Relaxed surfaces of Ga4Co2Ni5Sb4 (R3m)

Miller indices refer to the conventional cell with roughly a = 4.0 Å, c = 49.4 Å. A slab's termination, or an adsorbate's site, needn't be the most stable one. Unless it was free, the lattice is the bulk crystal's, which may come from another functional.

A (0001) slab (2 Co, 4 Ga, 5 Ni and 4 Sb atoms), relaxed in RPBE with the first 8 atoms held:
15
Lattice="4.0711 0 0 -2.0356 3.5257 0 0 0 29.7525" pbc="T T F"
Sb 2.036 1.175 10.982
Ni 0 0 12.297
Sb 0 2.35 13.608
Co 0 0 14.91
Ga 2.036 1.175 15.704
Ni 0 2.35 16.343
Ga 0 0 17.435
Ga 0 2.35 18.815
Ni 0 0 7.334
Sb 0 2.35 8.263
Ni 0 0 9.798
Co 0 0 19.896
Ga 2.036 1.175 20.5
Ni 0 2.35 21.318
Sb 0 0 22.581

A (0001) slab with C added as an adsorbate (1 C, 6 Co, 12 Ga, 15 Ni and 12 Sb atoms), relaxed in RPBE with the first 36 atoms held:
46
Lattice="0 7.0514 0 -6.1067 3.5257 0 0 0 29.7525" pbc="T T F"
Sb 0 0 5.922
Sb -2.036 3.526 5.922
Sb -4.071 7.051 5.922
Ni -4.071 2.35 7.184
Ni 0 2.35 7.184
Ni -2.036 5.876 7.184
Ga -2.036 1.175 8.003
Ga -4.071 4.701 8.003
Ga 0 4.701 8.003
Co 0 0 8.606
Co -2.036 3.526 8.606
Co -4.071 7.051 8.606
Ga -4.071 2.35 9.687
Ga 0 2.35 9.687
Ga -2.036 5.876 9.687
Ga 0 0 11.068
Ga -2.036 3.526 11.068
Ga -4.071 7.051 11.068
Ni -4.071 2.35 12.159
Ni 0 2.35 12.159
Ni -2.036 5.876 12.159
Ga -2.036 1.175 12.799
Ga -4.071 4.701 12.799
Ga 0 4.701 12.799
Co 0 0 13.593
Co -2.036 3.526 13.593
Co -4.071 7.051 13.593
Sb -4.071 2.35 14.895
Sb 0 2.35 14.895
Sb -2.036 5.876 14.895
Ni 0 0 16.206
Ni -2.036 3.526 16.206
Ni -4.071 7.051 16.206
Sb -2.036 1.175 17.521
Sb -4.071 4.701 17.521
Sb 0 4.701 17.521
Ni -1.978 3.483 18.722
Ni -4.006 7.022 18.722
Ni -0.083 0.048 18.872
Sb -4.196 2.423 19.954
Sb -2.047 5.643 20.188
Sb -5.911 6.003 20.188
Ni -1.348 0.778 21.144
Ni -2.086 3.191 21.192
Ni -3.806 7.262 21.192
C -2.817 1.627 21.753

A (0001) slab (6 Co, 12 Ga, 15 Ni and 12 Sb atoms), relaxed in RPBE with the first 36 atoms held:
45
Lattice="0 7.0514 0 -6.1067 3.5257 0 0 0 29.7525" pbc="T T F"
Sb 0 0 5.922
Sb -2.036 3.526 5.922
Sb -4.071 7.051 5.922
Ni -4.071 2.35 7.184
Ni 0 2.35 7.184
Ni -2.036 5.876 7.184
Ga -2.036 1.175 8.003
Ga -4.071 4.701 8.003
Ga 0 4.701 8.003
Co 0 0 8.606
Co -2.036 3.526 8.606
Co -4.071 7.051 8.606
Ga -4.071 2.35 9.687
Ga 0 2.35 9.687
Ga -2.036 5.876 9.687
Ga 0 0 11.068
Ga -2.036 3.526 11.068
Ga -4.071 7.051 11.068
Ni -4.071 2.35 12.159
Ni 0 2.35 12.159
Ni -2.036 5.876 12.159
Ga -2.036 1.175 12.799
Ga -4.071 4.701 12.799
Ga 0 4.701 12.799
Co 0 0 13.593
Co -2.036 3.526 13.593
Co -4.071 7.051 13.593
Sb -4.071 2.35 14.895
Sb 0 2.35 14.895
Sb -2.036 5.876 14.895
Ni 0 0 16.206
Ni -2.036 3.526 16.206
Ni -4.071 7.051 16.206
Sb -2.036 1.175 17.521
Sb -4.071 4.701 17.521
Sb 0 4.701 17.521
Ni -2.02 3.59 18.703
Ni -4.119 7.005 18.703
Ni -6.069 3.504 18.86
Ni -2.107 1.217 20
Sb -2.018 5.778 20.281
Sb -6.013 5.91 20.281
Sb -4.28 2.471 20.5
Ni -2.051 3.471 21.172
Ni -4.032 7.092 21.172

A (0 1 -1 11) slab (12 Co, 24 Ga, 30 Ni and 24 Sb atoms), relaxed in RPBE with the first 55 atoms held:
90
Lattice="8.1422 0 0 2.0356 21.1907 0 0 0 22.6608" pbc="T T F"
Ni 8.146 17.633 6.486
Ni 4.071 2.775 6.702
Ni 8.142 2.778 6.696
Ga 2.033 9.043 6.739
Ga 6.11 9.048 6.709
Sb 8.142 15.194 6.839
Sb 4.07 15.259 6.912
Ni 4.07 7.592 6.963
Ni 8.143 7.589 6.963
Ga 2.035 6.219 7.064
Ga 6.107 6.225 7.065
Sb 4.086 0.328 7.238
Sb 8.132 0.331 7.242
Ga 4.068 12.241 7.213
Ga 8.146 12.174 7.183
Ni 2.025 13.62 7.23
Ni 6.118 13.613 7.231
Sb 2.14 18.184 7.595
Sb 6.007 18.177 7.592
Ni 4.073 19.896 7.593
Ni 8.147 19.889 7.596
Co 4.071 5.081 7.88
Co 8.143 5.077 7.88
Sb 2.036 3.296 8.007
Sb 6.106 3.3 8.007
Co 6.104 11.151 8.041
Co 2.038 11.16 8.073
Ga 4.079 9.626 8.343
Ga 8.135 9.611 8.362
Ni 2.036 15.76 8.684
Ni 6.107 15.76 8.684
Ni 2.036 0.807 9.036
Ni 6.107 0.807 9.036
Ga 4.071 7.029 9.377
Ga 8.142 7.029 9.377
Ni 2.036 5.447 9.642
Ni 6.107 5.447 9.642
Sb 2.036 13.282 9.742
Sb 6.107 13.282 9.742
Ni 4.071 11.555 9.895
Ni 8.142 11.555 9.895
Sb 4.071 19.522 10.096
Sb 8.142 19.522 10.096
Ga 4.071 4.223 10.183
Ga 8.142 4.223 10.183
Ga 2.036 10.07 10.235
Ga 6.107 10.07 10.235
Ni 2.036 17.802 10.256
Ni 6.107 17.802 10.256
Sb 4.071 16.081 10.413
Sb 8.142 16.081 10.413
Co 2.036 2.877 10.63
Co 6.107 2.877 10.63
Sb 4.071 1.128 10.767
Sb 8.142 1.128 10.767
Co 4.061 8.973 10.897
Co 8.152 8.969 10.898
Ga 2.037 7.372 11.148
Ga 6.104 7.414 11.149
Ni 4.028 13.624 11.481
Ni 8.185 13.621 11.493
Ni 2.038 19.849 11.84
Ni 6.106 19.846 11.839
Ni 6.104 11.986 11.95
Ga 2.036 4.801 12.166
Ga 6.106 4.814 12.158
Ni 4.074 3.269 12.474
Ni 8.139 3.268 12.474
Ni 2.033 9.287 12.645
Ni 6.107 9.407 12.635
Sb 3.903 11.079 12.678
Sb 8.307 11.079 12.674
Ni 4.08 15.794 12.893
Ni 8.135 15.794 12.891
Sb 2.034 17.415 12.906
Sb 6.108 17.432 12.896
Co 4.071 0.789 13.221
Co 8.143 0.789 13.224
Sb 2.037 14.191 13.188
Ga 2.036 2.153 13.267
Ga 6.107 2.153 13.271
Sb 6.109 14.211 13.299
Ga 4.09 8.142 13.386
Ga 8.122 8.141 13.39
Co 2.035 6.794 13.513
Co 6.107 6.814 13.498
Sb 4.072 20.424 13.577
Sb 8.142 20.422 13.577
Ga 4.073 5.445 13.795
Ga 8.14 5.444 13.794

A (0 1 -1 11) slab (12 Co, 24 Ga, 30 Ni and 24 Sb atoms), relaxed in RPBE with the first 57 atoms held:
90
Lattice="8.1422 0 0 2.0356 21.1907 0 0 0 22.6608" pbc="T T F"
Ga 4.071 5.445 6.368
Ga 8.141 5.445 6.369
Sb 4.073 20.424 6.585
Sb 8.141 20.42 6.583
Co 2.035 6.797 6.65
Co 6.107 6.813 6.663
Ga 4.089 8.142 6.779
Ga 8.124 8.143 6.773
Co 4.072 0.788 6.94
Co 8.142 0.788 6.937
Ga 2.036 2.153 6.898
Ga 6.107 2.153 6.891
Sb 6.108 14.21 6.864
Sb 2.034 14.174 6.994
Ni 4.074 15.786 7.272
Ni 8.139 15.786 7.273
Sb 2.033 17.412 7.255
Sb 6.108 17.424 7.264
Ni 2.033 9.297 7.507
Ni 6.107 9.398 7.526
Sb 3.904 11.078 7.477
Sb 8.308 11.079 7.478
Ni 4.073 3.269 7.688
Ni 8.14 3.268 7.688
Ga 2.036 4.809 8.002
Ga 6.107 4.811 8
Ni 6.106 11.973 8.204
Ni 2.037 19.847 8.321
Ni 6.106 19.843 8.32
Ni 4.071 13.61 8.684
Ni 8.142 13.61 8.684
Ga 2.036 7.406 9.011
Ga 6.107 7.406 9.011
Co 4.071 8.995 9.27
Co 8.142 8.995 9.27
Sb 4.071 1.128 9.394
Sb 8.142 1.128 9.394
Co 2.036 2.877 9.531
Co 6.107 2.877 9.531
Sb 4.071 16.081 9.747
Sb 8.142 16.081 9.747
Ga 2.036 10.07 9.925
Ga 6.107 10.07 9.925
Ni 2.036 17.802 9.905
Ni 6.107 17.802 9.905
Ga 4.071 4.223 9.977
Ga 8.142 4.223 9.977
Sb 4.071 19.522 10.065
Sb 8.142 19.522 10.065
Ni 4.071 11.555 10.266
Ni 8.142 11.555 10.266
Sb 2.036 13.282 10.419
Sb 6.107 13.282 10.419
Ni 2.036 5.447 10.519
Ni 6.107 5.447 10.519
Ga 4.071 7.029 10.784
Ga 8.142 7.029 10.784
Ni 2.037 0.768 11.094
Ni 6.107 0.763 11.085
Ni 2.064 15.728 11.504
Ni 6.076 15.713 11.479
Ga 4.079 9.619 11.816
Ga 8.135 9.604 11.797
Sb 2.036 3.282 12.145
Sb 6.106 3.283 12.144
Co 2.039 11.15 12.089
Co 6.104 11.141 12.122
Co 4.071 5.073 12.28
Co 8.143 5.069 12.279
Sb 2.141 18.168 12.564
Sb 6.006 18.151 12.568
Ni 4.076 19.877 12.571
Ni 8.148 19.871 12.567
Sb 4.089 0.308 12.915
Sb 8.132 0.313 12.909
Ni 2.022 13.599 12.94
Ni 6.121 13.592 12.94
Ga 4.068 12.23 12.95
Ga 8.146 12.158 12.981
Ga 2.035 6.206 13.097
Ga 6.107 6.212 13.096
Ni 4.07 7.582 13.198
Ni 8.143 7.579 13.198
Sb 4.073 15.24 13.268
Sb 8.14 15.181 13.327
Ni 4.072 2.756 13.444
Ga 2.033 9.031 13.419
Ga 6.11 9.036 13.448
Ni 8.142 2.761 13.45
Ni 8.148 17.62 13.677

A (0 1 -1 11) slab with C added as an adsorbate (1 C, 12 Co, 24 Ga, 30 Ni and 24 Sb atoms), relaxed in RPBE with the first 57 atoms held:
91
Lattice="8.1422 0 0 2.0356 21.1907 0 0 0 22.6608" pbc="T T F"
Ga 4.071 5.445 6.368
Ga 8.141 5.445 6.369
Sb 4.073 20.424 6.585
Sb 8.141 20.42 6.583
Co 2.035 6.797 6.65
Co 6.107 6.813 6.663
Ga 4.089 8.142 6.779
Ga 8.124 8.143 6.773
Co 4.072 0.788 6.94
Co 8.142 0.788 6.937
Ga 2.036 2.153 6.898
Ga 6.107 2.153 6.891
Sb 6.108 14.21 6.864
Sb 2.034 14.174 6.994
Ni 4.074 15.786 7.272
Ni 8.139 15.786 7.273
Sb 2.033 17.412 7.255
Sb 6.108 17.424 7.264
Ni 2.033 9.297 7.507
Ni 6.107 9.398 7.526
Sb 3.904 11.078 7.477
Sb 8.308 11.079 7.478
Ni 4.073 3.269 7.688
Ni 8.14 3.268 7.688
Ga 2.036 4.809 8.002
Ga 6.107 4.811 8
Ni 6.106 11.973 8.204
Ni 2.037 19.847 8.321
Ni 6.106 19.843 8.32
Ni 4.071 13.61 8.684
Ni 8.142 13.61 8.684
Ga 2.036 7.406 9.011
Ga 6.107 7.406 9.011
Co 4.071 8.995 9.27
Co 8.142 8.995 9.27
Sb 4.071 1.128 9.394
Sb 8.142 1.128 9.394
Co 2.036 2.877 9.531
Co 6.107 2.877 9.531
Sb 4.071 16.081 9.747
Sb 8.142 16.081 9.747
Ga 2.036 10.07 9.925
Ga 6.107 10.07 9.925
Ni 2.036 17.802 9.905
Ni 6.107 17.802 9.905
Ga 4.071 4.223 9.977
Ga 8.142 4.223 9.977
Sb 4.071 19.522 10.065
Sb 8.142 19.522 10.065
Ni 4.071 11.555 10.266
Ni 8.142 11.555 10.266
Sb 2.036 13.282 10.419
Sb 6.107 13.282 10.419
Ni 2.036 5.447 10.519
Ni 6.107 5.447 10.519
Ga 4.071 7.029 10.784
Ga 8.142 7.029 10.784
Ni 2.052 0.747 11.142
Ni 6.11 0.872 11.204
C 2.055 2.638 11.374
Ni 2.065 15.715 11.494
Ni 6.079 15.699 11.466
Ni 0.274 2.502 11.846
Ga 4.08 9.643 11.81
Ga 8.135 9.627 11.79
Ni 3.819 2.507 11.895
Co 2.039 11.167 12.087
Co 6.105 11.17 12.111
Co 4.057 5.119 12.301
Co 8.163 5.114 12.3
Sb 6.117 3.458 12.445
Ni 8.149 19.84 12.548
Sb 2.128 18.137 12.553
Sb 6.018 18.117 12.559
Ni 4.076 19.814 12.574
Ga 2.038 6.409 12.928
Ni 2.022 13.606 12.944
Ni 6.122 13.602 12.945
Sb 4.096 0.186 13.044
Sb 8.129 0.194 13.041
Ga 6.109 6.335 13.032
Ga 4.068 12.239 12.954
Ga 8.147 12.172 12.981
Ni 4.086 7.656 13.212
Ni 8.131 7.655 13.212
Sb 4.074 15.227 13.276
Sb 8.139 15.181 13.33
Sb 2.035 3.725 13.533
Ga 2.034 9.116 13.463
Ga 6.111 9.119 13.476
Ni 8.148 17.612 13.721

A (0 1 -1 20) slab (8 Co, 16 Ga, 20 Ni and 16 Sb atoms), relaxed in RPBE with the first 16 atoms held:
60
Lattice="4.0711 0 0 0 28.8857 0 0 0 23.0737" pbc="T T F"
Sb 0 21.551 11.14
Sb 0 1.402 11.239
Ga 0 12.982 11.275
Ni 2.036 5.861 11.415
Ga 0 10.166 11.378
Ni 2.036 14.501 11.38
Ni 0 18.878 11.441
Ni 2.036 23.244 11.489
Ni 0 27.613 11.539
Co 2.036 3.115 11.615
Ga 0 4.533 11.578
Ga 0 7.451 11.621
Co 2.036 11.763 11.59
Sb 0 16.199 11.735
Sb 0 24.936 11.835
Sb 2.036 18.682 13.19
Sb 0 7.252 7.174
Ga 0 10.23 7.174
Ni 2.036 11.575 7.448
Co 2.036 8.913 7.598
Ga 0 13.029 7.641
Ga 2.036 15.97 8.999
Sb 2.036 24.253 9.06
Sb 2.036 4.192 9.174
Ga 2.036 13.146 9.329
Ga 2.036 7.331 9.446
Ni 0 8.725 9.391
Ni 0 17.333 9.434
Co 0 14.7 9.521
Co 0 5.957 9.61
Ga 2.036 10.317 9.58
Sb 2.036 19.04 9.565
Ni 2.036 21.61 9.609
Ni 0 25.914 9.557
Ni 2.036 1.391 9.765
Sb 2.036 27.659 9.784
Sb 2.036 27.526 13.298
Ga 2.036 7.333 13.425
Ga 2.036 10.152 13.406
Ni 0 11.592 13.368
Ni 2.036 24.936 13.374
Co 0 0.331 13.486
Ni 0 2.947 13.496
Ni 2.036 16.047 13.466
Ni 0 20.335 13.452
Ga 2.036 4.528 13.652
Co 0 8.883 13.66
Sb 2.036 13.37 13.765
Ga 2.036 1.626 13.937
Sb 2.036 22.355 14.055
Ni 0 13.293 15.249
Sb 0 15.912 15.329
Ga 0 4.747 15.351
Ni 0 21.769 15.418
Co 2.036 6.118 15.501
Ni 2.036 8.805 15.461
Ni 2.036 17.634 15.473
Sb 0 10.541 15.844
Ga 0 7.454 15.858
Sb 0 19.251 15.929

A (0 1 -1 20) slab (8 Co, 16 Ga, 20 Ni and 16 Sb atoms), relaxed in RPBE with the first 35 atoms held:
60
Lattice="4.0711 0 0 0 28.8857 0 0 0 23.0737" pbc="T T F"
Sb 0 7.252 5.924
Ga 0 10.23 5.924
Ni 2.036 11.575 6.198
Co 2.036 8.913 6.348
Ga 0 13.029 6.391
Ga 2.036 15.97 7.749
Sb 2.036 24.253 7.81
Sb 2.036 4.192 7.924
Ni 0 8.725 8.141
Ga 2.036 13.146 8.079
Ga 2.036 7.331 8.196
Ni 0 17.333 8.184
Ga 2.036 10.317 8.33
Co 0 14.7 8.271
Sb 2.036 19.04 8.315
Ni 0 25.914 8.307
Co 0 5.957 8.36
Ni 2.036 21.61 8.359
Ni 2.036 1.391 8.515
Sb 2.036 27.659 8.534
Sb 0 21.551 9.89
Sb 0 1.402 9.989
Ga 0 12.982 10.025
Ga 0 10.166 10.128
Ni 2.036 14.501 10.13
Ni 2.036 5.861 10.165
Ni 0 18.878 10.191
Ni 2.036 23.244 10.239
Ga 0 4.533 10.328
Co 2.036 11.763 10.34
Ni 0 27.613 10.289
Co 2.036 3.115 10.365
Ga 0 7.451 10.371
Sb 0 16.199 10.485
Sb 0 24.936 10.585
Sb 2.036 18.809 11.867
Sb 2.036 27.53 12.049
Ni 0 11.604 12.122
Ni 2.036 24.943 12.122
Co 0 0.334 12.236
Ni 0 2.948 12.246
Ga 2.036 7.338 12.173
Ga 2.036 10.165 12.164
Ni 2.036 16.106 12.182
Ni 0 20.406 12.196
Ga 2.036 4.528 12.404
Co 0 8.891 12.407
Sb 2.036 13.394 12.509
Ga 2.036 1.629 12.694
Sb 2.036 22.377 12.818
Ni 0 13.338 13.983
Sb 0 15.968 14.023
Ga 0 4.754 14.098
Ni 2.036 17.706 14.15
Ni 2.036 8.809 14.212
Ni 0 21.808 14.191
Co 2.036 6.123 14.251
Ga 0 7.461 14.598
Sb 0 10.549 14.591
Sb 0 19.294 14.666

A (0 1 -1 20) slab with C added as an adsorbate (1 C, 16 Co, 32 Ga, 40 Ni and 32 Sb atoms), relaxed in RPBE with the first 80 atoms held:
121
Lattice="8.1422 0 0 0 28.8857 0 0 0 23.0737" pbc="T T F"
Sb 0 19.251 5.895
Sb 4.071 19.251 5.895
Ga 0 7.454 5.966
Ga 4.071 7.454 5.966
Sb 0 10.541 5.979
Sb 4.071 10.541 5.979
Co 2.036 6.118 6.323
Co 6.107 6.118 6.323
Ni 2.036 8.805 6.362
Ni 6.107 8.805 6.362
Ni 2.036 17.634 6.351
Ni 6.107 17.634 6.351
Ni 0 21.769 6.406
Ni 4.071 21.769 6.406
Ga 0 4.747 6.473
Ga 4.071 4.747 6.473
Sb 0 15.912 6.495
Sb 4.071 15.912 6.495
Ni 0 13.293 6.575
Ni 4.071 13.293 6.575
Sb 2.036 22.355 7.769
Sb 6.107 22.355 7.769
Ga 2.036 1.626 7.886
Ga 6.107 1.626 7.886
Sb 2.036 13.37 8.059
Sb 6.107 13.37 8.059
Ga 2.036 4.528 8.172
Ga 6.107 4.528 8.172
Co 0 8.883 8.163
Co 4.071 8.883 8.163
Co 0 0.331 8.338
Co 4.071 0.331 8.338
Ni 0 2.947 8.327
Ni 4.071 2.947 8.327
Ga 2.036 7.333 8.399
Ga 6.107 7.333 8.399
Ga 2.036 10.152 8.418
Ga 6.107 10.152 8.418
Ni 2.036 16.047 8.357
Ni 6.107 16.047 8.357
Ni 0 20.335 8.372
Ni 4.071 20.335 8.372
Ni 2.036 24.936 8.449
Ni 6.107 24.936 8.449
Ni 0 11.592 8.456
Ni 4.071 11.592 8.456
Sb 2.036 27.526 8.526
Sb 6.107 27.526 8.526
Sb 2.036 18.682 8.634
Sb 6.107 18.682 8.634
Sb 0 24.936 9.989
Sb 4.071 24.936 9.989
Sb 0 16.199 10.089
Sb 4.071 16.199 10.089
Co 2.036 3.115 10.209
Co 6.107 3.115 10.209
Ga 0 4.533 10.245
Ga 4.071 4.533 10.245
Ga 0 7.451 10.203
Ga 4.071 7.451 10.203
Co 2.036 11.763 10.233
Co 6.107 11.763 10.233
Ni 2.036 23.244 10.335
Ni 6.107 23.244 10.335
Ni 0 27.613 10.285
Ni 4.071 27.613 10.285
Ni 2.036 5.861 10.408
Ni 6.107 5.861 10.408
Ga 0 10.166 10.446
Ga 4.071 10.166 10.446
Ni 2.036 14.501 10.443
Ni 6.107 14.501 10.443
Ni 0 18.878 10.383
Ni 4.071 18.878 10.383
Ga 0 12.982 10.548
Ga 4.071 12.982 10.548
Sb 0 1.402 10.585
Sb 4.071 1.402 10.585
Sb 0 21.551 10.684
Sb 4.071 21.551 10.684
Sb 2.035 27.663 12.043
Sb 6.107 27.663 12.043
Ni 2.038 1.383 12.054
Ni 6.104 1.383 12.054
Co 0 5.951 12.198
Co 4.071 5.976 12.198
Ni 2.036 21.613 12.216
Ni 6.106 21.613 12.216
Ga 2.061 10.346 12.263
Ga 6.081 10.346 12.263
Co 0 14.705 12.308
Co 4.071 14.719 12.294
Sb 2.035 19.045 12.26
Sb 6.107 19.045 12.26
Ni 0 25.914 12.265
Ni 4.071 25.914 12.265
Ga 2.038 7.335 12.397
Ga 6.104 7.335 12.397
Ni 0 8.726 12.426
Ni 0 17.346 12.387
Ni 4.071 17.344 12.392
Ni 4.071 8.734 12.505
Ga 2.047 13.144 12.487
Ga 6.096 13.144 12.487
Sb 2.069 4.175 12.64
Sb 6.073 4.175 12.64
Ga 2.033 15.98 12.812
Ga 6.109 15.98 12.812
Sb 2.035 24.251 12.763
Sb 6.107 24.251 12.763
Ga 4.071 13.103 14.189
Ga 0 13.167 14.17
Co 1.816 8.97 14.256
Co 6.326 8.97 14.256
C 0 8.855 14.398
Ni 2.108 11.629 14.427
Ni 6.034 11.629 14.427
Sb 0 6.649 14.701
Sb 4.071 7.291 14.706
Ga 4.071 10.185 14.657
Ga 0 10.726 15.167

A (0 1 -1 20) slab with C added as an adsorbate (1 C, 16 Co, 32 Ga, 40 Ni and 32 Sb atoms), relaxed in RPBE with the first 80 atoms held:
121
Lattice="8.1422 0 0 0 28.8857 0 0 0 23.0737" pbc="T T F"
Sb 0 19.251 5.895
Sb 4.071 19.251 5.895
Ga 0 7.454 5.966
Ga 4.071 7.454 5.966
Sb 0 10.541 5.979
Sb 4.071 10.541 5.979
Co 2.036 6.118 6.323
Co 6.107 6.118 6.323
Ni 2.036 8.805 6.362
Ni 6.107 8.805 6.362
Ni 2.036 17.634 6.351
Ni 6.107 17.634 6.351
Ni 0 21.769 6.406
Ni 4.071 21.769 6.406
Ga 0 4.747 6.473
Ga 4.071 4.747 6.473
Sb 0 15.912 6.495
Sb 4.071 15.912 6.495
Ni 0 13.293 6.575
Ni 4.071 13.293 6.575
Sb 2.036 22.355 7.769
Sb 6.107 22.355 7.769
Ga 2.036 1.626 7.886
Ga 6.107 1.626 7.886
Sb 2.036 13.37 8.059
Sb 6.107 13.37 8.059
Ga 2.036 4.528 8.172
Ga 6.107 4.528 8.172
Co 0 8.883 8.163
Co 4.071 8.883 8.163
Co 0 0.331 8.338
Co 4.071 0.331 8.338
Ni 0 2.947 8.327
Ni 4.071 2.947 8.327
Ga 2.036 7.333 8.399
Ga 6.107 7.333 8.399
Ga 2.036 10.152 8.418
Ga 6.107 10.152 8.418
Ni 2.036 16.047 8.357
Ni 6.107 16.047 8.357
Ni 0 20.335 8.372
Ni 4.071 20.335 8.372
Ni 2.036 24.936 8.449
Ni 6.107 24.936 8.449
Ni 0 11.592 8.456
Ni 4.071 11.592 8.456
Sb 2.036 27.526 8.526
Sb 6.107 27.526 8.526
Sb 2.036 18.682 8.634
Sb 6.107 18.682 8.634
Sb 0 24.936 9.989
Sb 4.071 24.936 9.989
Sb 0 16.199 10.089
Sb 4.071 16.199 10.089
Co 2.036 3.115 10.209
Co 6.107 3.115 10.209
Ga 0 4.533 10.245
Ga 4.071 4.533 10.245
Ga 0 7.451 10.203
Ga 4.071 7.451 10.203
Co 2.036 11.763 10.233
Co 6.107 11.763 10.233
Ni 2.036 23.244 10.335
Ni 6.107 23.244 10.335
Ni 0 27.613 10.285
Ni 4.071 27.613 10.285
Ni 2.036 5.861 10.408
Ni 6.107 5.861 10.408
Ga 0 10.166 10.446
Ga 4.071 10.166 10.446
Ni 2.036 14.501 10.443
Ni 6.107 14.501 10.443
Ni 0 18.878 10.383
Ni 4.071 18.878 10.383
Ga 0 12.982 10.548
Ga 4.071 12.982 10.548
Sb 0 1.402 10.585
Sb 4.071 1.402 10.585
Sb 0 21.551 10.684
Sb 4.071 21.551 10.684
Sb 2.036 27.67 12.037
Sb 6.107 27.668 12.041
Ni 2.036 1.396 12.056
Ni 6.107 1.39 12.055
Co 4.089 5.969 12.209
Co 8.124 5.969 12.209
Ga 2.036 10.303 12.233
Ga 6.107 10.337 12.238
Ni 2.036 21.616 12.216
Ni 6.107 21.616 12.217
Ga 2.036 7.31 12.309
Co -0.001 14.716 12.297
Co 4.072 14.716 12.297
Sb 2.036 19.049 12.268
Sb 6.107 19.048 12.262
Ni 0.001 25.917 12.264
Ni 4.07 25.917 12.264
Ga 6.107 7.375 12.37
Ga 6.107 13.117 12.444
Ni 4.075 17.345 12.39
Ni 8.138 17.345 12.39
Ni 0.036 8.757 12.492
Ni 4.035 8.757 12.492
Ga 2.036 13.131 12.487
Sb 2.036 4.197 12.641
Sb 6.107 4.193 12.653
Ga 2.036 15.995 12.796
Ga 6.107 15.974 12.818
Sb 2.036 24.253 12.763
Sb 6.107 24.256 12.761
Co 6.107 8.964 14.224
Co 2.036 8.798 14.255
Ga 4.181 13.221 14.254
Ga 8.032 13.221 14.254
Ni 6.107 11.651 14.398
Sb 4.147 7.18 14.647
Sb 8.066 7.18 14.647
Ga 4.121 10.293 14.704
Ga 8.093 10.293 14.704
Ni 2.036 12.095 14.704
C 2.036 10.336 15.072

A (0 1 -1 20) slab with C added as an adsorbate (1 C, 16 Co, 32 Ga, 40 Ni and 32 Sb atoms), relaxed in RPBE with the first 70 atoms held:
121
Lattice="8.1422 0 0 0 28.8857 0 0 0 23.0737" pbc="T T F"
Sb 0 7.252 5.924
Sb 4.071 7.252 5.924
Ga 0 10.23 5.924
Ga 4.071 10.23 5.924
Ni 2.036 11.575 6.198
Ni 6.107 11.575 6.198
Co 2.036 8.913 6.348
Co 6.107 8.913 6.348
Ga 0 13.029 6.391
Ga 4.071 13.029 6.391
Ga 2.036 15.97 7.749
Ga 6.107 15.97 7.749
Sb 2.036 24.253 7.81
Sb 6.107 24.253 7.81
Sb 2.036 4.192 7.924
Sb 6.107 4.192 7.924
Ni 0 8.725 8.141
Ni 4.071 8.725 8.141
Ga 2.036 13.146 8.079
Ga 6.107 13.146 8.079
Ga 2.036 7.331 8.196
Ga 6.107 7.331 8.196
Ni 0 17.333 8.184
Ni 4.071 17.333 8.184
Ga 2.036 10.317 8.33
Ga 6.107 10.317 8.33
Co 0 14.7 8.271
Co 4.071 14.7 8.271
Sb 2.036 19.04 8.315
Sb 6.107 19.04 8.315
Ni 0 25.914 8.307
Ni 4.071 25.914 8.307
Co 0 5.957 8.36
Co 4.071 5.957 8.36
Ni 2.036 21.61 8.359
Ni 6.107 21.61 8.359
Ni 2.036 1.391 8.515
Ni 6.107 1.391 8.515
Sb 2.036 27.659 8.534
Sb 6.107 27.659 8.534
Sb 0 21.551 9.89
Sb 4.071 21.551 9.89
Sb 0 1.402 9.989
Sb 4.071 1.402 9.989
Ga 0 12.982 10.025
Ga 4.071 12.982 10.025
Ga 0 10.166 10.128
Ga 4.071 10.166 10.128
Ni 2.036 14.501 10.13
Ni 6.107 14.501 10.13
Ni 2.036 5.861 10.165
Ni 6.107 5.861 10.165
Ni 0 18.878 10.191
Ni 4.071 18.878 10.191
Ni 2.036 23.244 10.239
Ni 6.107 23.244 10.239
Ga 0 4.533 10.328
Ga 4.071 4.533 10.328
Co 2.036 11.763 10.34
Co 6.107 11.763 10.34
Ni 0 27.613 10.289
Ni 4.071 27.613 10.289
Co 2.036 3.115 10.365
Co 6.107 3.115 10.365
Ga 0 7.451 10.371
Ga 4.071 7.451 10.371
Sb 0 16.199 10.485
Sb 4.071 16.199 10.485
Sb 0 24.936 10.585
Sb 4.071 24.936 10.585
Sb 6.116 18.713 11.804
Sb 1.958 18.753 11.753
Ni 0.019 11.592 12.116
Ni 4.082 11.589 12.118
Ni 6.11 24.928 12.129
Ni 2.016 24.959 12.122
Sb 2.036 27.528 12.058
Sb 6.106 27.513 12.057
Co 0 0.331 12.234
Co 4.073 0.33 12.234
Ni 0.001 2.943 12.246
Ni 4.071 2.943 12.245
Ga 2.039 7.331 12.174
Ga 6.113 7.328 12.175
Ga 6.117 10.149 12.152
Ga 2.046 10.155 12.16
Ni 6.162 16.019 12.176
Ni 2.121 16.144 12.291
Ni 3.993 20.509 12.257
Ni 7.995 20.538 12.347
Ga 2.037 4.525 12.403
Ga 6.109 4.522 12.404
Co 0.009 8.881 12.408
Co 4.079 8.88 12.412
Sb 2.082 13.394 12.516
Sb 6.142 13.364 12.517
Ga 2.036 1.623 12.693
Ga 6.107 1.622 12.694
Sb 1.746 22.444 12.73
Sb 6.124 22.357 12.754
Ni 2.076 20.237 13.828
Ni 5.731 20.092 13.945
Ni 4.118 13.239 14.023
Ni 0.039 13.279 13.996
Sb 0.121 15.884 13.991
Ni 3 17.979 13.989
Ga 0.004 4.738 14.098
Ga 4.075 4.737 14.096
Sb 4.351 15.834 14.128
C 3.854 19.725 14.054
Ni 2.046 8.799 14.212
Ni 6.113 8.8 14.211
Ni 6.408 17.56 14.168
Co 2.04 6.116 14.253
Co 6.113 6.116 14.254
Ga 4.078 7.449 14.601
Ga 0.007 7.454 14.607
Sb 0.011 10.532 14.59
Sb 4.084 10.537 14.595
Sb 8.035 19.443 14.885
Sb 4.691 18.634 15.856
